Relaxed structures: Cmcm DyCl3(001) on Fd-3m ZnGa2O4(100)

3 cells of DyCl3(001) on 2 of ZnGa2O4(100), with [3-10] along [001]; the film is strained by +3.9% and −0.2% in the plane and −1.4% along its normal. The learned potential PET-MAD placed the film on the substrate, for up to three pairs of terminations. DFT then relaxed up to 6 Å on each side of the interface, with the rest of the substrate held and the rest of the film rigid, and the same atoms of each slab alone.

The interface (45 Cl, 15 Dy, 36 Ga, 72 O and 18 Zn atoms), relaxed in r2SCAN+rVV10:
186
Lattice="5.8848 5.8848 0 -5.8848 5.8848 0 0 0 53.76" pbc="T T F"
O 1.332 3.342 6.922
O 1.332 9.227 6.922
O -1.476 5.254 7.31
O 4.409 5.254 7.31
Ga -0.07 4.226 7.394
Ga -0.07 10.111 7.394
Zn 2.412 2.984 8.389
Zn 2.412 8.868 8.389
Ga -1.542 5.882 9.111
Ga 4.343 5.882 9.111
O -0.055 1.241 9.239
O -0.055 7.126 9.239
O 0.041 4.487 9.326
O -3.038 7.221 9.328
O 2.846 7.221 9.328
O 0.041 10.371 9.326
O -3.064 4.586 9.465
O 2.821 4.586 9.465
Ga -4.55 5.909 9.555
Ga 1.335 5.909 9.555
Zn -0.014 2.815 10.392
Zn -0.014 8.7 10.392
O -1.639 5.894 11.271
O 4.246 5.894 11.271
Ga -2.931 4.426 11.424
Ga 2.954 4.426 11.424
O -4.287 5.915 11.434
O 1.597 5.915 11.434
Ga -2.916 7.355 11.423
Ga 2.969 7.355 11.423
O -1.614 2.94 11.507
O 1.618 2.926 11.508
O -1.614 8.825 11.507
O 1.618 8.811 11.508
Zn -0.081 5.884 12.468
Zn 5.804 5.884 12.468
O -2.942 4.279 13.403
O 2.942 4.279 13.403
O -2.942 7.49 13.403
O 2.942 7.49 13.403
Ga -1.471 2.942 13.498
Ga 1.471 2.942 13.498
Ga -1.471 8.827 13.498
Ga 1.471 8.827 13.498
O 0 1.605 13.592
O 0 4.279 13.592
O 0 7.49 13.592
O 0 10.164 13.592
Zn -2.942 5.885 14.538
Zn 2.942 5.885 14.538
O -1.337 2.942 15.483
O 1.337 2.942 15.483
O -1.337 8.827 15.483
O 1.337 8.827 15.483
Ga 0 1.471 15.578
Ga 0 4.414 15.578
Ga 0 7.356 15.578
Ga 0 10.298 15.578
O -4.548 5.885 15.673
O -1.337 5.885 15.673
O 1.337 5.885 15.673
O 4.548 5.885 15.673
Zn -2.942 2.942 16.618
Zn 2.942 2.942 16.618
O 0 1.337 17.564
O 0 4.548 17.564
O 0 7.222 17.564
O 0 10.433 17.564
Ga -4.414 5.885 17.659
Ga -1.471 5.885 17.659
Ga 1.471 5.885 17.659
Ga 4.414 5.885 17.659
O -2.942 4.548 17.754
O 2.942 4.548 17.754
O -2.942 7.222 17.754
O 2.942 7.222 17.754
Zn 0 2.942 18.699
Zn 0 8.827 18.699
O -4.279 5.885 19.644
O -1.605 5.885 19.644
O 1.605 5.885 19.644
O 4.279 5.885 19.644
Ga -2.942 4.414 19.739
Ga 2.942 4.414 19.739
Ga -2.942 7.356 19.739
Ga 2.942 7.356 19.739
O -1.605 2.942 19.834
O 1.605 2.942 19.834
O -1.605 8.827 19.834
O 1.606 8.827 19.834
Zn -0.002 5.831 20.779
Zn 0.002 11.708 20.777
O -2.945 4.281 21.737
O 2.941 4.269 21.717
O -2.941 7.49 21.732
O 2.951 7.502 21.722
O 0.008 1.601 21.828
Ga 1.475 2.944 21.822
Ga -1.461 2.969 21.798
O -0.001 7.486 21.834
Ga -1.466 8.845 21.814
Ga 1.461 8.84 21.809
O 0.019 4.249 21.945
O 0.013 10.139 21.951
Zn 3.035 5.869 22.82
Zn -2.889 5.881 22.898
Ga -0.043 1.364 23.722
Ga -0.043 7.259 23.741
O -1.334 2.856 23.804
O 1.301 2.882 23.819
O 1.286 8.737 23.781
O -1.364 8.762 23.82
O -1.226 5.831 23.887
O 4.639 5.816 23.889
Ga -0.018 4.374 24.034
O 1.417 5.911 24.011
O -4.513 5.967 24.09
Ga -0.029 10.239 24.082
Zn 2.929 8.459 24.809
Zn -2.971 8.562 24.952
Ga 1.756 5.77 25.871
O 0.443 4.472 25.974
Ga -4.496 5.976 26.037
O 0.524 10.243 25.972
Cl -2.446 4.414 26.305
O 2.26 7.442 26.324
Cl -0.651 1.282 26.427
Cl -0.602 7.48 26.405
O -3.513 7.443 26.454
Cl 3.417 4.431 26.572
Dy 1.296 8.962 27.584
Dy -0.237 3.491 27.756
Dy -2.448 7.421 28.372
Cl -4.403 5.621 28.669
Cl -0.485 5.71 28.996
Cl -2.408 2.794 29.204
Cl 1.704 3.234 29.518
Cl -0.634 9.076 29.499
Cl -0.45 0.931 31.144
Cl -2.503 6.727 31.149
Cl 1.518 6.82 31.16
Dy 1.485 2.04 32.683
Cl -0.472 3.847 32.683
Cl 3.451 3.847 32.683
Dy -0.476 7.925 32.683
Dy 3.447 7.925 32.683
Cl 1.49 9.732 32.683
Cl -0.465 0.738 34.22
Cl -2.426 6.623 34.22
Cl 1.497 6.623 34.22
Cl -2.432 3.121 35.318
Cl 1.491 3.121 35.318
Cl -0.471 9.005 35.318
Dy -0.462 1.825 36.856
Cl -4.389 5.898 36.856
Cl -0.466 5.898 36.856
Cl 3.457 5.898 36.856
Dy -2.424 7.71 36.856
Dy 1.499 7.71 36.856
Cl -2.432 3.122 38.391
Cl 1.491 3.122 38.391
Cl -0.47 9.007 38.391
Cl -0.465 0.739 39.49
Cl -2.427 6.623 39.49
Cl 1.496 6.623 39.49
Dy 1.485 2.04 41.026
Cl -0.472 3.847 41.027
Cl 3.451 3.847 41.027
Dy -0.476 7.925 41.026
Dy 3.447 7.925 41.026
Cl 1.49 9.732 41.027
Cl -0.477 0.741 42.574
Cl -2.439 6.625 42.574
Cl 1.484 6.625 42.574
Cl -2.436 3.133 43.664
Cl 1.488 3.133 43.664
Cl -0.474 9.018 43.664
Dy -0.473 1.861 45.186
Dy -2.435 7.746 45.186
Dy 1.488 7.746 45.186
Cl -4.398 5.87 45.302
Cl -0.475 5.87 45.302
Cl 3.448 5.87 45.302
Cl -2.434 2.814 46.84
Cl 1.489 2.814 46.84
Cl -0.473 8.699 46.84

The strained slab of Cmcm DyCl3(001) alone (45 Cl and 15 Dy atoms), relaxed in r2SCAN+rVV10:
60
Lattice="5.8848 5.8848 0 -5.8848 5.8848 0 0 0 33.6" pbc="T T F"
Cl -2.438 2.824 6.847
Cl 1.485 2.824 6.847
Cl -0.476 8.709 6.847
Cl -4.4 5.876 8.374
Cl -0.476 5.876 8.374
Cl 3.447 5.876 8.374
Dy -0.476 1.877 8.488
Dy -2.438 7.762 8.488
Dy 1.485 7.762 8.488
Cl -2.438 3.149 10.012
Cl 1.485 3.149 10.012
Cl -0.476 9.034 10.012
Cl -0.476 0.759 11.082
Cl -2.438 6.644 11.082
Cl 1.485 6.644 11.082
Dy 1.484 2.058 12.627
Cl -0.473 3.866 12.628
Cl 3.45 3.866 12.628
Dy -0.478 7.943 12.627
Dy 3.446 7.943 12.627
Cl 1.488 9.75 12.628
Cl -0.466 0.757 14.164
Cl -2.428 6.641 14.164
Cl 1.496 6.641 14.164
Cl -2.433 3.139 15.263
Cl 1.49 3.139 15.263
Cl -0.472 9.024 15.263
Dy -0.464 1.843 16.8
Cl -4.39 5.917 16.8
Cl -0.467 5.917 16.8
Cl 3.456 5.917 16.8
Dy -2.425 7.728 16.8
Dy 1.498 7.728 16.8
Cl -2.433 3.141 18.335
Cl 1.49 3.141 18.335
Cl -0.472 9.025 18.335
Cl -0.467 0.757 19.435
Cl -2.428 6.642 19.435
Cl 1.495 6.642 19.435
Dy 1.484 2.058 20.971
Cl -0.473 3.866 20.971
Cl 3.45 3.866 20.971
Dy -0.478 7.943 20.971
Dy 3.446 7.943 20.971
Cl 1.488 9.75 20.971
Cl -0.479 0.759 22.518
Cl -2.44 6.644 22.518
Cl 1.483 6.644 22.518
Cl -2.437 3.152 23.609
Cl 1.486 3.152 23.609
Cl -0.475 9.037 23.609
Dy -0.475 1.88 25.13
Dy -2.436 7.764 25.13
Dy 1.487 7.764 25.13
Cl -4.4 5.888 25.247
Cl -0.476 5.888 25.247
Cl 3.447 5.888 25.247
Cl -2.436 2.833 26.784
Cl 1.488 2.833 26.784
Cl -0.474 8.717 26.784

The interface (45 Cl, 15 Dy, 36 Ga, 72 O and 18 Zn atoms), relaxed in r2SCAN+rVV10:
186
Lattice="5.8848 5.8848 0 -5.8848 5.8848 0 0 0 53.76" pbc="T T F"
O 1.43 2.676 7.067
O -1.661 3.878 7.086
O 1.43 8.561 7.067
O -1.661 9.763 7.086
Ga -0.043 3.439 7.43
Ga -0.043 9.323 7.43
Zn -2.963 2.997 8.123
Zn 2.922 2.997 8.123
O -0.057 1.24 9.225
O 0.058 4.543 9.176
O -0.058 7.125 9.225
O 0.058 10.428 9.176
O -2.935 7.192 9.349
O 2.95 7.193 9.349
O -2.989 4.616 9.431
O 2.896 4.616 9.431
Ga -1.454 5.833 9.373
Ga 4.431 5.833 9.373
Ga -4.465 5.943 9.427
Ga 1.42 5.943 9.427
Zn 0.006 2.873 10.353
Zn 0.006 8.758 10.353
O -1.612 5.873 11.332
O 4.273 5.873 11.332
Ga -2.958 4.418 11.404
Ga 2.927 4.418 11.404
O -4.28 5.912 11.361
O 1.605 5.912 11.361
Ga -2.922 7.365 11.385
Ga 2.963 7.365 11.385
O -1.606 2.945 11.479
O 1.61 2.937 11.483
O -1.606 8.83 11.479
O 1.61 8.822 11.483
Zn -0.013 5.886 12.468
Zn 5.872 5.886 12.468
O -2.942 4.279 13.38
O 2.942 4.279 13.38
O -2.942 7.49 13.38
O 2.942 7.49 13.38
Ga -1.471 2.942 13.475
Ga 1.471 2.942 13.475
Ga -1.471 8.827 13.475
Ga 1.471 8.827 13.475
O 0 1.605 13.57
O 0 4.279 13.57
O 0 7.49 13.57
O 0 10.164 13.57
Zn -2.942 5.885 14.516
Zn 2.942 5.885 14.516
O -1.337 2.942 15.461
O 1.337 2.942 15.461
O -1.337 8.827 15.461
O 1.337 8.827 15.461
Ga 0 1.471 15.556
Ga 0 4.414 15.556
Ga 0 7.356 15.556
Ga 0 10.298 15.556
O -4.548 5.885 15.651
O -1.337 5.885 15.651
O 1.337 5.885 15.651
O 4.548 5.885 15.651
Zn -2.942 2.942 16.596
Zn 2.942 2.942 16.596
O 0 1.337 17.541
O 0 4.548 17.541
O 0 7.222 17.541
O 0 10.433 17.541
Ga -4.414 5.885 17.636
Ga -1.471 5.885 17.636
Ga 1.471 5.885 17.636
Ga 4.414 5.885 17.636
O -2.942 4.548 17.731
O 2.942 4.548 17.731
O -2.942 7.222 17.731
O 2.942 7.222 17.731
Zn 0 2.942 18.677
Zn 0 8.827 18.677
O -4.279 5.885 19.622
O -1.605 5.885 19.622
O 1.605 5.885 19.622
O 4.279 5.885 19.622
Ga -2.942 4.414 19.717
Ga 2.942 4.414 19.717
Ga -2.942 7.356 19.717
Ga 2.942 7.356 19.717
O -1.605 2.942 19.812
O 1.605 2.942 19.812
O -1.605 8.827 19.812
O 1.606 8.827 19.812
Zn 0.001 5.92 20.746
Zn 0.001 11.735 20.746
O -2.946 4.277 21.706
O 2.948 4.27 21.703
O -2.937 7.5 21.703
O 2.938 7.493 21.706
O 0.008 1.619 21.813
Ga -1.488 2.942 21.772
Ga 1.478 2.942 21.769
O 0.008 4.266 21.813
Ga -1.449 8.827 21.796
Ga 1.484 8.827 21.848
O 0.033 7.501 21.91
O 0.033 10.154 21.91
Zn -2.889 5.889 22.831
Zn 2.996 5.881 22.831
Ga -0.058 1.444 23.733
Ga -0.058 4.441 23.733
O -1.349 2.942 23.787
O 1.242 2.942 23.77
O -1.246 5.864 23.829
O 4.639 5.906 23.829
O -1.334 8.828 23.787
Ga -0.036 7.325 23.91
O 1.329 8.828 23.881
Ga -0.036 10.33 23.91
O 1.381 5.802 24.042
O -4.503 5.968 24.042
Zn 2.917 2.943 24.842
Zn -2.889 2.943 25.148
Ga -3.914 5.907 25.87
Ga 1.971 5.864 25.871
O 2.706 4.263 26.235
O -2.735 4.582 26.224
O 3.15 7.189 26.224
O -3.18 7.508 26.235
Cl -0.014 7.055 26.272
Cl -0.014 10.601 26.272
Cl -0.267 2.944 26.864
Dy 2.566 2.943 28.014
Dy -2.076 4.806 28.275
Dy 3.809 6.967 28.275
Cl 1.43 5.368 28.549
Cl -4.456 6.405 28.549
Cl 1.968 8.829 28.535
Cl 4.581 4.64 29.325
Cl -1.304 7.133 29.323
Cl -0.838 2.945 29.895
Cl 2.42 2.944 30.999
Cl -3.222 4.912 30.979
Cl 2.663 6.862 30.979
Cl -0.239 0.987 32.469
Dy -2.047 2.944 32.468
Cl -0.239 4.91 32.469
Dy 3.838 4.905 32.468
Dy -2.047 6.867 32.468
Cl -0.239 8.833 32.469
Cl 2.536 2.956 34.005
Cl -3.348 4.917 34.005
Cl 2.537 6.879 34.005
Cl -0.966 2.95 35.104
Cl -0.966 6.873 35.104
Cl -0.966 10.796 35.104
Dy -2.262 4.919 36.641
Cl 1.812 4.916 36.641
Cl -4.073 6.878 36.641
Dy 3.623 6.881 36.641
Dy -2.261 8.842 36.641
Cl 1.812 8.839 36.641
Cl -0.964 2.95 38.176
Cl -0.964 6.873 38.176
Cl -0.964 10.796 38.176
Cl 2.537 2.955 39.276
Cl -3.348 4.917 39.276
Cl 2.537 6.878 39.276
Cl -0.239 0.987 40.812
Dy -2.047 2.944 40.812
Cl -0.239 4.91 40.812
Dy 3.838 4.905 40.812
Dy -2.047 6.867 40.812
Cl -0.239 8.833 40.812
Cl 2.539 2.943 42.359
Cl -3.346 4.904 42.359
Cl 2.539 6.866 42.359
Cl -0.953 2.946 43.45
Cl -0.953 6.869 43.45
Cl -0.953 10.793 43.45
Dy -2.225 4.908 44.971
Dy 3.659 6.87 44.971
Dy -2.225 8.832 44.971
Cl 1.783 4.907 45.087
Cl -4.102 6.868 45.087
Cl 1.783 8.83 45.087
Cl -1.272 2.948 46.625
Cl 4.612 4.909 46.625
Cl -1.272 6.871 46.625
